Relaxed structures: Ag(001) on Ta-ended Ta2N(0001) (ε-Fe2N structure)

The metal film is strained to fit the substrate, and the learned potential PET-MAD placed it. DFT then relaxed the substrate's upper half and the film's two nearest planes, with the rest of the film rigid.

The substrate's slab alone (30 N and 60 Ta atoms), relaxed in r2SCAN+rVV10:
90
Lattice="7.9184 4.5717 0 -10.5579 9.1434 0 0 0 28.0561" pbc="T T F"
N 2.64 1.524 5.5
N 0.001 3.048 5.5
N 5.28 3.048 5.5
N -5.279 6.095 5.5
N 0 6.095 5.5
N 5.279 6.095 5.5
N -7.918 7.62 5.5
N -2.639 7.62 5.5
N 2.64 7.62 5.5
N -2.639 10.667 5.5
Ta 0.903 1.564 6.427
Ta -1.736 3.007 6.427
Ta 3.543 3.007 6.427
Ta -4.445 4.572 6.427
Ta 0.834 4.572 6.427
Ta 6.113 4.572 6.427
Ta -7.015 6.136 6.427
Ta -1.736 6.136 6.427
Ta 3.543 6.136 6.427
Ta -4.375 7.578 6.427
Ta 0.903 7.578 6.427
Ta -7.084 9.143 6.427
Ta -1.805 9.143 6.427
Ta -4.376 10.707 6.427
Ta -1.736 12.15 6.427
N 0 0 7.675
N -2.639 4.571 7.675
N 2.64 4.571 7.675
N -5.279 9.143 7.675
N 0 9.143 7.675
Ta -0.879 1.523 8.859
Ta -3.519 3.049 8.859
Ta 1.76 3.049 8.859
Ta -0.881 4.572 8.859
Ta 4.398 4.572 8.859
Ta -3.519 6.095 8.859
Ta 1.76 6.095 8.859
Ta -6.158 7.62 8.859
Ta -0.879 7.62 8.859
Ta -8.799 9.143 8.859
Ta -3.52 9.143 8.859
Ta 1.759 9.143 8.859
Ta -6.158 10.667 8.859
Ta -0.88 10.667 8.859
Ta -3.519 12.192 8.859
N 2.639 1.524 10.122
N 0 3.047 10.121
N 5.279 3.047 10.121
N -5.279 6.096 10.122
N 0 6.096 10.122
N 5.279 6.096 10.122
N -7.919 7.619 10.121
N -2.64 7.619 10.121
N 2.639 7.619 10.121
N -2.64 10.668 10.122
Ta 0.874 1.512 11.361
Ta -1.765 3.058 11.361
Ta 3.514 3.058 11.361
Ta -4.387 4.572 11.357
Ta 0.892 4.572 11.357
Ta 6.171 4.572 11.357
Ta -1.766 6.084 11.361
Ta 3.513 6.084 11.361
Ta -4.405 7.63 11.361
Ta 0.874 7.63 11.361
Ta -7.026 9.143 11.357
Ta -1.747 9.143 11.357
Ta -4.405 10.656 11.361
Ta 0.874 10.656 11.361
Ta -1.765 12.201 11.361
N -2.642 4.569 12.604
N 2.636 4.57 12.604
N 7.915 4.57 12.604
N -5.282 9.141 12.604
N -0.003 9.141 12.604
Ta -0.928 1.589 13.726
Ta 1.71 2.97 13.719
Ta -0.803 4.568 13.729
Ta 4.476 4.568 13.729
Ta -3.567 6.161 13.726
Ta 1.712 6.161 13.726
Ta -6.208 7.541 13.719
Ta -0.93 7.541 13.719
Ta 4.349 7.541 13.719
Ta -8.722 9.139 13.729
Ta -3.442 9.14 13.729
Ta 1.836 9.14 13.729
Ta -6.207 10.733 13.726
Ta -0.928 10.733 13.726
Ta -3.569 12.113 13.719

The strained film alone (60 Ag atoms), relaxed in r2SCAN+rVV10:
60
Lattice="7.9184 4.5717 0 -10.5579 9.1434 0 0 0 28.0561" pbc="T T F"
Ag -0.555 0.819 15.92
Ag -2.666 2.647 15.92
Ag 1.381 2.952 15.92
Ag 5.428 3.257 15.92
Ag -4.778 4.476 15.92
Ag -0.731 4.781 15.92
Ag 3.317 5.085 15.92
Ag -6.889 6.305 15.92
Ag -2.842 6.609 15.92
Ag 1.205 6.914 15.92
Ag -9.001 8.133 15.92
Ag -4.954 8.438 15.92
Ag -0.907 8.743 15.92
Ag -7.065 10.267 15.92
Ag -3.018 10.571 15.92
Ag 1.469 0.971 17.988
Ag -0.642 2.8 17.988
Ag 3.405 3.105 17.988
Ag -2.754 4.629 17.988
Ag 1.293 4.933 17.988
Ag 5.341 5.238 17.988
Ag -4.865 6.457 17.988
Ag -0.818 6.762 17.988
Ag 3.229 7.067 17.988
Ag -6.977 8.286 17.988
Ag -2.93 8.591 17.988
Ag 1.117 8.896 17.988
Ag -5.041 10.419 17.988
Ag -0.994 10.724 17.988
Ag -3.106 12.553 17.988
Ag -0.553 0.82 20.081
Ag -2.665 2.649 20.081
Ag 1.382 2.954 20.081
Ag 5.429 3.259 20.081
Ag -4.777 4.478 20.081
Ag -0.729 4.782 20.081
Ag 3.318 5.087 20.081
Ag -6.888 6.306 20.081
Ag -2.841 6.611 20.081
Ag 1.206 6.916 20.081
Ag -9 8.135 20.081
Ag -4.953 8.44 20.081
Ag -0.905 8.745 20.081
Ag -7.064 10.269 20.081
Ag -3.017 10.573 20.081
Ag 1.47 0.973 22.119
Ag -0.641 2.801 22.119
Ag 3.406 3.106 22.119
Ag -2.753 4.63 22.119
Ag 1.294 4.935 22.119
Ag 5.341 5.24 22.119
Ag -4.865 6.459 22.119
Ag -0.817 6.764 22.119
Ag 3.23 7.068 22.119
Ag -6.976 8.287 22.119
Ag -2.929 8.592 22.119
Ag 1.118 8.897 22.119
Ag -5.04 10.421 22.119
Ag -0.993 10.726 22.119
Ag -3.105 12.554 22.119
